Relaxed structures: amorphous SiO2/HfO2 with an oxide layer of 75% Mo and 25% Al

Each slab has the added oxide between SiO2 below and HfO2 above. Learned potentials melted, quenched and relaxed it. DFT then relaxed only its middle, for up to 12 steps.

A slab (Al2Hf24Mo6O117Si24), relaxed in r2SCAN:
173
Lattice="10.5 0 0 0 10.5 0 0 0 30" pbc="T T F"
O 0.204 5.249 5.154
O 2.096 7.242 5.287
O 9.776 2.42 5.409
O 10 7.893 5.509
O 7.37 8.236 5.492
O 7.091 1.838 5.554
O 4.869 7.239 5.623
O 8.949 10.359 5.618
Si 0.604 6.722 5.774
Si 8.625 1.405 6.04
Si 10.411 3.842 5.991
Si 3.409 7.758 6.132
Si 8.78 8.806 6.091
O 4.255 3.054 6.159
O 3.461 9.398 6.156
Si 6.324 7.329 6.345
Si 5.748 2.313 6.442
O 7.015 5.874 6.534
O 1.421 3.504 6.574
O 9.135 4.276 6.903
O 5.224 0.851 6.963
O 2.651 1.291 7.15
Si 2.862 2.906 7.08
Si 3.783 0.12 7.187
O 6.499 3.457 7.314
Si 7.624 4.631 7.358
O 0.657 6.54 7.392
O 3.221 7.095 7.61
O 8.755 1.414 7.684
O 8.639 8.682 7.739
O 6.136 8.044 7.808
Si 1.826 6.92 8.433
O 3.176 3.6 8.539
O 3.758 9.966 8.648
Si 7.291 8.768 8.698
O 7.843 4.937 8.922
O 7.026 10.352 8.946
Si 8.147 1.031 9.148
O 1.779 5.656 9.408
O 1.944 8.223 9.41
O 7.566 2.405 9.771
Si 2.743 4.444 9.818
O 9.909 3.71 9.863
Si 3.299 9.036 9.889
Si 8.285 3.845 10.019
O 7.246 7.946 10.08
O 9.258 0.507 10.254
O 4.613 8.203 10.411
O 4.016 5.05 10.549
O 4.469 2.051 10.65
O 1.891 3.584 10.881
Si 5.997 7.749 11.12
Si 0.328 3.665 11.205
O 2.84 9.802 11.221
O 7.968 4.278 11.537
Si 9.829 0.842 11.733
O 5.842 6.249 11.713
O 10.44 2.294 11.93
Si 4.551 5.324 12.045
O 10.424 4.884 12.19
O 0.485 10.322 12.244
Mo 4.418 2.078 12.339
O 6.553 8.534 12.45
O 8.491 6.638 12.515
Si 2.102 10.405 12.506
O 2.656 1.41 12.644
Si 8.864 5.078 12.64
O 4.922 3.885 12.707
O 5.634 1.006 12.799
O 8.722 0.791 12.951
O 3.527 6.11 13.033
Si 7.738 7.813 13.29
O 8.896 8.845 13.682
O 2.356 9.628 13.902
O 8.611 4.545 14.121
Mo 9.246 10.457 14.539
O 4.014 2.132 14.717
O 7.161 7.254 14.72
O 1.662 7.315 14.817
Mo 3.251 6.325 14.97
O 3.503 4.554 15.064
O 4.584 7.446 15.07
O 10.18 1.553 15.185
Si 1.663 8.932 15.193
O 0.146 9.511 15.387
O 6.162 4.291 15.528
O 7.923 0.085 15.559
Mo 4.758 3.165 15.869
Hf 8.101 4.306 15.989
O 10.468 4.207 16.093
Mo 6.324 7.854 16.268
O 5.94 1.862 16.43
O 2.417 9.159 16.588
Mo 0.07 2.59 16.658
O 5.358 9.339 16.715
O 3.037 6.189 16.822
O 1.746 2.192 16.941
O 8.537 2.583 17.022
O 5.799 6.518 17.137
O 7.784 8.517 17.14
Al 5.531 0.476 17.341
O 8.367 5.709 17.279
O 4.052 3.383 17.534
O 3.914 0.601 17.95
Hf 2.877 9.373 18.485
O 10.312 2.658 18.615
O 1.444 7.486 18.748
O 6.634 0.533 18.763
Hf 2.887 2.177 18.836
Hf 2.831 5.908 18.764
O 1.672 0.441 18.967
O 1.948 4.059 18.959
O 7.219 3.939 19.059
O 3.86 7.682 19.103
Hf 7.837 9.242 19.056
Hf 8.271 2.139 19.17
Hf 7.987 5.968 19.203
O 6.618 7.56 19.192
O 9.218 0.198 19.306
O 9.102 7.838 19.659
O 4.402 5.292 19.9
O 9.732 5.445 20.024
O 4.507 2.18 20.123
O 4.422 9.786 20.233
Hf 0.455 3.891 20.35
Hf 0.346 0.641 20.439
Hf 5.686 3.93 20.418
Hf 0.398 7.361 20.381
Hf 5.243 7.932 20.492
Al 5.601 0.661 20.571
O 1.706 2.208 20.824
O 9.541 2.358 20.787
O 6.882 2.044 20.862
O 6.878 5.647 20.944
O 1.65 5.766 20.864
O 1.195 9.234 20.86
O 6.819 9.426 20.883
O 0.427 0.494 22.52
O 5.675 0.493 22.522
O 0.426 3.992 22.518
O 5.675 3.993 22.523
O 0.425 7.498 22.52
O 5.676 7.492 22.519
O 2.954 0.497 22.715
O 8.204 0.49 22.72
O 2.954 3.996 22.717
O 8.202 3.989 22.717
O 2.953 7.498 22.712
O 8.203 7.494 22.718
Hf 1.84 2.246 23.003
Hf 7.088 2.24 23.006
Hf 1.84 5.748 23
Hf 7.089 5.742 23.005
Hf 1.837 9.247 23.001
Hf 7.089 9.243 23.006
Hf 4.423 0.494 24.106
Hf 9.677 0.492 24.108
Hf 4.426 3.995 24.108
Hf 9.677 3.991 24.104
Hf 4.423 7.496 24.103
Hf 9.676 7.495 24.106
O 0.471 2.246 24.476
O 3.278 2.247 24.532
O 5.72 2.243 24.48
O 8.53 2.243 24.534
O 0.472 5.747 24.473
O 3.28 5.747 24.527
O 5.722 5.747 24.479
O 8.531 5.742 24.529
O 0.467 9.247 24.476
O 3.273 9.247 24.531
O 5.714 9.243 24.474
O 8.525 9.243 24.539

A slab (Al2Hf24Mo6O117Si24), relaxed in r2SCAN:
173
Lattice="10.5 0 0 0 10.5 0 0 0 30" pbc="T T F"
O 7.592 0.254 5.197
O 5.003 0.852 5.188
O 8.409 8.034 5.202
O 10.147 10.115 5.423
O 2.281 0.068 5.474
O 4.732 4.597 5.637
O 7.334 5.437 5.575
O 6.743 2.852 5.743
Si 8.635 9.6 5.725
Si 6.46 1.243 5.858
O 3.147 2.494 5.941
O 2.041 4.934 5.911
Si 3.574 0.929 5.986
O 9.927 5.965 6.008
Si 8.407 6.592 6.033
Si 6.264 4.363 6.193
Si 3.355 4.049 6.326
Si 0.918 10.482 6.372
Si 0.693 5.272 6.779
O 0.814 1.424 7.094
O 8.428 9.501 7.334
O 0.218 3.897 7.443
O 3.861 0.274 7.462
O 6.341 0.931 7.45
O 7.872 6.981 7.525
O 5.873 8.886 7.641
O 0.94 9.397 7.576
O 6.105 4.55 7.824
O 3.555 4.084 7.951
O 1.153 6.205 8.006
Si 7.405 8.448 8.03
Si 5.293 10.36 8.102
Si 0.314 2.493 8.184
O 9.287 2.164 8.578
Si 4.897 4.13 8.865
Si 0.315 9.353 9.074
O 1.478 2.711 9.254
O 10.326 7.845 9.4
Si 0.869 6.592 9.512
O 9.576 10.297 9.544
O 5.114 0.085 9.689
O 4.958 2.68 9.668
O 7.516 8.338 9.651
Si 9.261 1.318 10.014
O 4.892 5.232 10.049
O 1.627 9.661 9.973
O 0.283 5.282 10.225
O 2.108 7.134 10.422
Si 4.503 1.366 10.494
O 2.902 1.293 10.787
O 7.895 1.712 10.826
Si 1.562 2.209 10.767
O 0.075 1.585 10.981
Si 7.768 7.687 11.138
Si 2.016 8.596 11.139
O 8.873 6.511 11.327
O 9.039 3.857 11.435
Si 9.811 5.257 11.509
Si 5.601 5.441 11.512
O 6.404 6.852 11.488
O 3.563 8.97 11.623
O 6.479 4.041 11.695
Si 7.722 3.031 11.822
O 1.814 3.373 11.836
O 4.984 1.065 12.064
O 8.323 8.832 12.126
O 0.874 8.732 12.244
O 4.534 5.529 12.699
O 0.172 5.184 12.887
Al 9.829 9.222 12.917
Mo 4.096 10.126 12.941
O 9.705 0.537 13.247
Si 1.269 4.017 13.219
O 7.866 2.493 13.373
O 2.909 7.318 13.833
O 2.601 10.32 13.762
O 0.583 2.748 14.026
O 2.479 4.662 14.003
Si 3.596 5.864 13.988
O 5.181 9.438 14.073
O 7.499 5.706 14.201
Mo 9.412 1.947 14.296
O 10.191 8.682 14.536
Hf 1.702 8.32 15.16
O 3.48 1.639 15.268
O 9.186 3.861 15.355
O 4.37 5.687 15.39
O 9.159 1.04 15.72
Mo 8.251 5.361 15.674
O 7.084 9.404 15.777
O 1.492 6.694 16.077
O 3.616 9.062 16.072
O 8.921 6.973 16.256
Hf 9.07 8.991 16.364
Mo 5.4 9.055 16.444
O 1.923 3.702 16.543
Mo 3.255 2.531 16.685
O 0.686 9.42 16.697
O 6.942 4.925 16.797
O 5.659 7.425 16.985
O 4.744 3.407 17.087
Al 1.587 5.373 17.191
Hf 5.02 5.452 17.253
O 5.45 9.892 18.001
O 3.005 1.398 18.103
O 3.103 5.566 18.118
O 0.194 5.279 18.151
O 8.582 9.213 18.218
O 0.165 1.401 18.252
Hf 1.392 10.387 18.311
O 3.061 9.221 19.143
O 8.212 2.298 19.277
O 5.322 5.684 19.307
O 8.28 5.665 19.285
O 5.412 2.151 19.487
O 0.405 9.146 19.544
O 1.756 3.379 19.859
Hf 10.172 5.654 19.947
Hf 5.216 9.331 20.012
Hf 0.054 2.107 20.058
Hf 3.355 5.616 20.158
Hf 8.627 9.229 20.193
Hf 3.245 2.106 20.262
O 1.562 6.655 20.288
O 6.756 7.995 20.273
O 6.855 0.106 20.446
O 1.651 0.801 20.364
Mo 6.921 2.144 20.386
Hf 6.928 5.911 20.523
Hf 1.966 8.601 20.626
O 4.046 7.524 20.828
O 4.237 0.323 20.914
O 9.493 0.466 20.886
O 4.062 3.911 20.901
O 9.813 3.906 20.864
O 9.431 7.428 20.883
O 6.787 3.839 21.007
O 2.89 2.152 22.467
O 8.139 2.155 22.478
O 2.887 5.656 22.471
O 8.135 5.658 22.484
O 2.886 9.147 22.467
O 8.133 9.151 22.48
O 0.166 2.153 22.672
O 5.419 2.151 22.668
O 0.163 5.653 22.672
O 5.417 5.651 22.665
O 0.162 9.148 22.676
O 5.415 9.149 22.673
Hf 4.303 3.901 22.95
Hf 4.305 0.4 22.95
Hf 9.554 0.401 22.962
Hf 9.551 3.902 22.965
Hf 4.3 7.399 22.953
Hf 9.547 7.401 22.966
Hf 1.644 2.149 24.055
Hf 6.888 2.15 24.062
Hf 1.638 5.65 24.058
Hf 6.883 5.65 24.065
Hf 1.642 9.147 24.057
Hf 6.887 9.149 24.065
O 2.937 0.397 24.421
O 8.184 0.402 24.433
O 2.937 3.896 24.424
O 8.183 3.898 24.439
O 2.937 7.403 24.431
O 8.183 7.405 24.445
O 0.497 0.401 24.484
O 5.742 0.402 24.484
O 0.496 3.903 24.486
O 5.74 3.903 24.481
O 0.494 7.398 24.488
O 5.74 7.397 24.484

A slab (Al2Hf24Mo6O117Si24), relaxed in r2SCAN:
173
Lattice="10.5 0 0 0 10.5 0 0 0 30" pbc="T T F"
O 1.678 7.81 5.018
O 2.26 10.498 5.25
O 1.025 2.388 5.46
O 1.518 5.007 5.515
O 9.948 6.637 5.483
O 4.038 8.484 5.67
O 7.526 5.428 5.789
Si 1.042 6.544 5.799
Si 2.509 8.99 5.776
Si 2.102 1.363 6.126
O 3.497 2.172 6.115
O 5.747 3.474 6.19
Si 0.705 3.779 6.235
O 9.637 4.157 6.208
O 5.216 6.1 6.15
O 5.687 0.768 6.276
Si 9.001 5.64 6.337
Si 6.244 4.941 6.636
Si 4.978 2.168 6.73
Si 4.938 7.596 6.678
O 6.199 8.6 6.95
O 2.074 9.091 7.328
O 1.365 6.654 7.398
Si 6.011 10.142 7.417
O 1.629 1.094 7.674
O 0.963 3.523 7.837
O 8.922 6.267 7.829
O 4.189 7.248 8.046
O 7.383 0.137 8.085
O 9.574 1.588 8.134
O 6.573 4.87 8.243
Si 1.471 7.997 8.324
O 4.911 2.234 8.373
O 4.709 10.22 8.443
Si 0.591 2.062 8.477
O 10.448 8.305 8.751
Si 8.236 1.189 8.953
Si 9.55 7.004 9.109
O 7.409 2.551 9.267
Si 4.645 1.021 9.443
Si 7.034 4.09 9.608
Si 3.817 7.155 9.585
O 2.36 7.857 9.667
O 10.473 5.926 9.945
O 0.669 2.059 10.084
O 3.696 5.63 10.115
O 8.409 7.584 10.099
O 8.6 0.397 10.298
O 3.418 1.562 10.361
O 8.336 4.652 10.376
O 4.989 7.901 10.412
O 5.727 0.562 10.569
O 5.868 4.287 10.712
Si 9.678 5.145 11.136
Si 4.542 4.981 11.34
Si 0.422 2.312 11.666
Si 8.515 7.683 11.721
O 10.426 3.875 11.819
Si 8.682 0.202 11.887
Si 3.396 2.16 11.897
O 3.748 3.747 12.013
Si 5.454 7.729 11.956
Si 5.651 0.24 12.168
O 9.334 6.346 12.215
O 7.012 7.537 12.248
O 9.103 9.14 12.179
O 9.828 1.288 12.33
O 1.852 2.052 12.397
O 4.807 6.258 12.37
O 7.22 0.455 12.601
O 5.131 9.225 12.573
O 4.517 1.291 12.734
O 1.379 8.627 13.562
O 1.969 5.134 14.913
O 7.944 8.029 14.967
O 2.02 0.251 15.128
Mo 1.524 9.14 15.158
O 6.456 5.625 15.307
O 9.434 1.703 15.382
O 6.645 0.017 15.506
O 10.046 6.426 15.629
O 2.742 8.074 16.039
O 10.351 8.945 16.102
Mo 0.868 5.351 16.157
Mo 8.83 7.903 16.36
O 0.163 3.766 16.708
Mo 6.44 5.223 16.925
Mo 9.706 2.158 16.966
O 5.383 3.778 17.058
O 7.834 3.797 17.094
Mo 6.377 10.173 17.121
O 5.064 9.003 17.172
O 0.569 1.169 17.449
O 8.049 6.487 17.428
Al 3.809 7.743 17.353
O 7.977 9.136 17.433
O 4.98 6.39 17.542
O 5.384 1.215 17.55
O 8.026 1.305 17.625
Al 6.624 2.583 17.605
O 1.64 6.131 17.552
O 3.247 7.758 19.045
O 9.867 2.471 19.249
O 2.99 2.413 19.321
O 6.552 5.122 19.32
O 10.044 7.657 19.251
O 2.997 10.444 19.345
O 6.538 2.448 19.387
O 10.051 5.179 19.419
O 6.543 10.373 19.373
O 6.551 7.608 19.471
O 9.99 10.461 19.532
Hf 1.259 1.19 19.614
O 3.067 5.249 19.59
Hf 1.251 6.362 19.639
Hf 4.666 1.233 19.665
Hf 8.326 6.492 19.66
Hf 8.291 1.167 19.82
Hf 4.849 6.412 19.757
Hf 3.06 9.074 20.843
Hf 2.989 3.758 20.907
Hf 6.536 3.822 20.938
Hf 9.99 3.801 20.893
Hf 6.541 9.004 20.922
Hf 10.082 8.996 20.876
O 1.387 7.882 20.986
O 1.2 2.628 21.057
O 4.764 2.658 21.117
O 8.349 7.9 21.145
O 8.265 2.633 21.227
O 4.726 7.896 21.167
O 8.253 5.186 21.321
O 1.326 10.42 21.316
O 4.77 10.442 21.297
O 1.231 5.15 21.357
O 4.888 5.162 21.388
O 8.218 10.387 21.39
O 3.029 4.017 23.035
O 6.532 4.017 23.036
O 10.032 4.018 23.038
O 3.031 9.267 23.024
O 6.528 9.269 23.025
O 10.032 9.272 23.023
O 3.03 1.293 23.219
O 6.531 1.293 23.222
O 10.031 1.298 23.22
O 3.031 6.541 23.23
O 6.532 6.541 23.228
O 10.031 6.544 23.218
Hf 1.28 0.178 23.506
Hf 4.779 0.177 23.504
Hf 8.281 0.18 23.505
Hf 1.28 5.426 23.519
Hf 4.781 5.427 23.52
Hf 8.282 5.426 23.52
Hf 3.031 2.759 24.614
Hf 6.531 2.759 24.616
Hf 10.031 2.76 24.618
Hf 3.031 8.015 24.611
Hf 6.532 8.016 24.611
Hf 10.032 8.014 24.605
O 1.281 1.61 25.037
O 4.779 1.61 25.035
O 8.281 1.61 25.039
O 1.282 4.052 24.991
O 4.779 4.052 24.989
O 8.28 4.052 24.993
O 1.276 6.865 25.04
O 4.781 6.865 25.043
O 8.285 6.866 25.04
O 1.28 9.305 24.977
O 4.779 9.306 24.978
O 8.277 9.305 24.974

A slab (Al2Hf24Mo6O117Si24), relaxed in r2SCAN:
173
Lattice="10.5 0 0 0 10.5 0 0 0 30" pbc="T T F"
O 0.426 2.668 5.112
O 3.056 2.138 5.234
O 5.72 2.302 5.177
O 8.345 2.953 5.265
O 6.562 4.777 5.743
Si 6.883 3.196 5.872
Si 4.426 1.811 6.025
Si 9.728 3.36 5.973
Si 1.737 2.535 6.068
O 10.031 4.957 6.098
O 4.343 6.039 6.067
O 3.531 8.483 6.145
O 1.696 6.511 6.246
O 4.562 0.267 6.402
Si 3.181 6.99 6.647
O 1.871 3.975 6.836
Si 5.746 5.693 6.792
Si 0.891 5.282 6.938
O 1.403 1.349 7.144
O 6.633 6.939 7.28
Si 4.098 9.515 7.268
O 4.299 2.592 7.448
O 6.863 2.815 7.467
O 9.836 2.84 7.527
O 9.449 0.381 8.002
Si 0.095 1.511 8.1
O 5.412 4.876 8.153
O 5.341 8.984 8.157
Si 5.512 3.273 8.267
O 3.284 7.019 8.282
O 7.892 8.933 8.329
O 2.936 9.624 8.42
O 0.522 5.616 8.476
Si 6.588 8.017 8.484
Si 8.53 10.215 9.122
Si 2.67 8.246 9.23
O 7.399 0.803 9.419
O 0.628 1.93 9.54
O 1.094 7.928 9.517
O 5.688 2.752 9.781
O 6.273 7.121 9.84
Si 0.586 6.415 9.86
Si 6.586 1.609 10.535
O 9.388 9.965 10.481
O 3.405 8.474 10.629
O 1.757 5.723 10.738
O 2.927 2.717 10.751
O 9.712 6.308 10.763
Si 1.363 2.201 10.934
O 5.524 0.507 11.09
O 5.007 4.835 11.21
Si 5.84 6.282 11.191
O 1 0.799 11.706
O 0.678 3.474 11.689
Si 3.976 3.583 11.737
O 7.446 2.194 11.757
O 7.311 5.957 11.88
Si 10.159 10.346 11.877
Si 1.49 4.843 12.074
O 5.118 7.398 12.141
Si 3.859 8.418 12.162
O 0.2 8.866 12.39
Mo 9.046 5.875 12.541
Si 5.068 0.732 12.627
O 4.567 2.342 12.648
O 2.969 4.515 12.635
O 4.085 9.905 12.845
O 9.188 0.438 12.991
O 0.467 5.712 12.987
O 2.595 7.809 13.015
Al 7.78 1.391 13.307
O 8.826 4.363 13.415
Si 1.247 8.498 13.534
O 6.267 0.602 13.671
O 8.855 7.064 13.825
O 1.653 9.942 14.228
O 1.854 3.1 14.357
O 4.524 6.42 14.463
O 6.67 4.538 14.796
O 0.613 7.708 14.842
O 8.011 2.219 14.958
Al 8.432 4.11 15.226
Mo 5.148 5.206 15.428
O 3.922 0.937 15.577
Mo 2.812 10.052 15.632
O 3.986 3.81 15.678
O 10.237 3.986 15.699
Mo 9.565 7.33 15.796
Mo 1.485 3.781 15.851
O 3.677 8.64 15.909
O 8.449 5.839 16.124
O 8.712 8.736 16.059
Si 7.67 2.045 16.566
O 1.982 5.44 16.582
O 8.204 3.516 17.001
O 6.153 1.786 17.084
Hf 4.187 2.359 17.067
O 2.026 2.593 17.091
O 5.393 5.8 17.07
O 1.782 10.323 17.057
O 8.59 0.819 17.223
O 10.233 6.912 17.453
Hf 8.633 5.416 18.283
Hf 1.574 6.122 18.45
O 3.825 1.094 18.643
O 4.267 3.661 18.651
O 7.114 6.71 18.687
O 1.664 8.106 18.761
O 7.304 9.45 18.793
Mo 8.863 0.177 18.925
O 0.082 4.647 18.898
O 10.401 9.721 18.92
O 3.491 6.182 19.034
O 7.137 4.262 19.062
Hf 5.423 5.489 19.134
Hf 2.167 10.292 19.063
O 3.926 9.243 19.212
Hf 5.563 0.11 19.422
O 9.761 1.612 19.497
O 7.397 1.186 19.697
O 9.133 6.874 20.031
O 1.81 1.635 20.061
Hf 3.583 2.743 20.349
Hf 7.263 7.984 20.325
Hf 0.289 3.18 20.38
Hf 3.385 7.695 20.442
Hf 0.154 8.129 20.434
Hf 7.023 2.967 20.548
O 5.393 6.975 20.54
O 5.267 1.655 20.69
O 1.561 6.683 20.681
O 8.913 3.809 20.949
O 2.043 4.045 20.891
O 5.355 4.2 20.913
O 1.907 9.386 20.925
O 8.88 9.417 20.862
O 5.779 9.462 20.954
O 0.182 2.944 22.561
O 3.684 2.944 22.558
O 7.191 2.942 22.562
O 0.181 8.195 22.551
O 3.683 8.196 22.552
O 7.187 8.191 22.553
O 0.181 0.222 22.745
O 3.685 0.222 22.747
O 7.185 0.219 22.743
O 0.18 5.469 22.753
O 3.681 5.468 22.755
O 7.184 5.468 22.754
Hf 1.929 4.355 23.044
Hf 5.432 4.356 23.045
Hf 8.932 4.351 23.048
Hf 1.931 9.608 23.032
Hf 5.434 9.605 23.035
Hf 8.933 9.602 23.031
Hf 0.181 1.687 24.141
Hf 3.684 1.691 24.14
Hf 7.185 1.684 24.141
Hf 0.18 6.943 24.137
Hf 3.68 6.944 24.138
Hf 7.183 6.941 24.14
O 1.934 2.982 24.515
O 5.431 2.982 24.515
O 8.933 2.979 24.523
O 1.929 8.235 24.504
O 5.428 8.237 24.51
O 8.932 8.234 24.509
O 1.932 0.541 24.56
O 5.437 0.54 24.563
O 8.931 0.535 24.561
O 1.929 5.794 24.568
O 5.432 5.796 24.567
O 8.93 5.792 24.571

A slab (Al2Hf24Mo6O117Si24), relaxed in r2SCAN:
173
Lattice="10.5 0 0 0 10.5 0 0 0 30" pbc="T T F"
O 8.34 2.939 5.038
O 9.342 5.638 5.278
O 2.795 9.296 5.469
O 4.373 0.968 5.627
O 0.444 3.66 5.637
O 0.24 7.899 5.602
Si 9.357 4.074 5.724
O 2.63 5.498 5.743
O 7.881 7.636 5.999
O 5.598 9.187 6.049
Si 9.432 7.019 6.146
O 2.979 3.093 6.243
O 5.832 3.13 6.167
Si 4.148 9.952 6.174
O 5.072 6.774 6.336
Si 1.552 8.604 6.341
Si 7.42 2.819 6.447
Si 1.805 4.212 6.368
Si 4.413 2.364 6.475
Si 6.339 7.835 6.613
Si 3.541 6.37 6.791
O 8.438 3.956 7.123
O 2.469 7.542 7.206
O 0.802 9.751 7.205
O 7.462 1.465 7.38
O 9.897 6.681 7.686
O 1.189 4.68 7.825
O 3.784 10.035 7.766
O 4.423 2.023 8.063
O 3.766 5.393 8.066
O 6.7 7.83 8.191
Si 0.62 0.262 8.444
O 9.77 1.144 8.431
O 1.883 1.278 8.445
Si 3.447 0.871 8.628
Si 0.252 5.694 8.686
Si 8.202 1.289 8.835
O 7.58 5.519 9.309
O 7.971 2.735 9.537
Si 6.978 7.004 9.532
O 9.935 4.594 9.581
O 7.775 0.04 9.746
Si 4.135 5.909 9.678
O 0.692 6.829 9.68
O 0.695 9.799 9.742
Si 8.402 4.254 9.915
O 5.476 6.718 9.995
O 3.626 0.616 10.208
O 3.086 6.989 10.259
O 7.824 7.966 10.514
O 4.234 4.753 10.856
Si 1.645 6.824 10.949
Si 7.959 9.52 11.04
Si 0.581 9.566 11.337
O 2.26 2.542 11.419
O 8.121 4.241 11.511
Si 2.93 1.038 11.626
O 1.585 5.343 11.608
O 9.483 9.687 11.661
O 1.16 8.098 11.806
O 1.615 0.131 12.016
O 6.784 9.815 12.083
Si 1.898 3.882 12.248
O 6.821 1.995 12.499
Si 4.476 4.915 12.479
Si 7.25 3.505 12.646
O 4.139 0.88 12.687
Al 5.876 0.585 12.831
O 5.93 4.394 12.913
O 0.462 3.645 13.014
O 3.228 4.108 13.153
O 4.414 6.398 13.235
O 9.605 1.204 13.947
O 8.313 3.617 13.924
Mo 9.929 2.805 14.286
O 6.023 0.183 14.68
O 1.526 2.244 14.765
Si 4.602 6.407 14.845
O 0.842 6.686 15.053
O 4.527 4.829 15.312
O 6.077 6.927 15.327
O 1.172 10.212 15.453
O 3.421 7.178 15.666
Mo 1.999 1.072 15.977
O 9.86 3.131 16.065
O 3.713 0.059 16.237
O 8.443 8.037 16.177
Mo 5.493 0.056 16.354
Mo 1.698 6.807 16.48
O 3.646 2.616 16.564
O 8.416 5.391 16.605
Mo 7.391 6.848 16.683
Mo 4.275 4.176 17.022
O 6.089 1.454 17.242
Al 9.729 4.39 17.241
O 6.022 9.039 17.158
O 1.165 8.279 17.253
O 1.121 1.63 17.41
O 5.901 5.095 17.403
O 2.997 5.294 17.36
O 0.612 5.477 17.378
O 7.32 7.059 18.541
O 9.8 3.868 18.925
O 4.617 3.609 18.996
O 7.376 0 19.187
O 2.161 6.957 19.21
O 2.175 10.4 19.171
O 10.167 10.417 19.239
O 4.868 10.466 19.185
O 7.186 3.444 19.254
O 1.875 3.462 19.349
O 4.964 7.026 19.313
O 10.133 7.033 19.275
Hf 6.096 5.223 19.447
Hf 6.113 8.808 19.395
Hf 1.02 1.563 19.473
Hf 6.228 1.66 19.486
Hf 0.97 8.71 19.469
Hf 0.958 5.296 19.552
Hf 3.43 3.472 20.733
Hf 8.717 3.512 20.662
O 7.666 5.393 20.739
Hf 3.54 6.988 20.737
Hf 3.542 10.437 20.715
Hf 8.787 10.464 20.67
Hf 8.867 7.024 20.759
O 7.641 8.618 20.755
O 2.423 1.658 20.98
O 7.675 1.718 20.961
O 10.168 1.864 21.027
O 2.419 5.253 21.025
O 2.398 8.708 20.982
O 4.947 1.808 21.092
O 4.933 5.143 21.141
O 10.183 5.194 21.174
O 4.957 8.793 21.159
O 10.193 8.75 21.187
O 3.8 -0.001 22.831
O 3.8 3.498 22.83
O 9.051 3.498 22.821
O 3.801 6.997 22.832
O 9.052 6.997 22.82
O 9.051 10.499 22.821
O 1.078 3.495 23.021
O 6.326 3.493 23.026
O 1.079 6.995 23.019
O 6.326 6.992 23.024
O 1.077 10.493 23.022
O 6.325 10.493 23.026
Hf 5.213 1.744 23.318
Hf 10.465 1.744 23.306
Hf 5.213 5.243 23.317
Hf 10.465 5.244 23.305
Hf 5.214 8.743 23.316
Hf 10.465 8.743 23.305
Hf 2.547 3.493 24.413
Hf 7.802 3.492 24.408
Hf 2.547 6.993 24.413
Hf 7.801 6.992 24.407
Hf 2.548 10.492 24.414
Hf 7.802 10.492 24.408
O 1.401 1.744 24.834
O 3.842 1.747 24.79
O 6.655 1.743 24.839
O 9.095 1.746 24.778
O 1.401 5.245 24.835
O 3.842 5.244 24.789
O 6.654 5.243 24.838
O 9.094 5.245 24.776
O 1.4 8.742 24.835
O 3.842 8.746 24.787
O 6.654 8.742 24.839
O 9.094 8.745 24.775
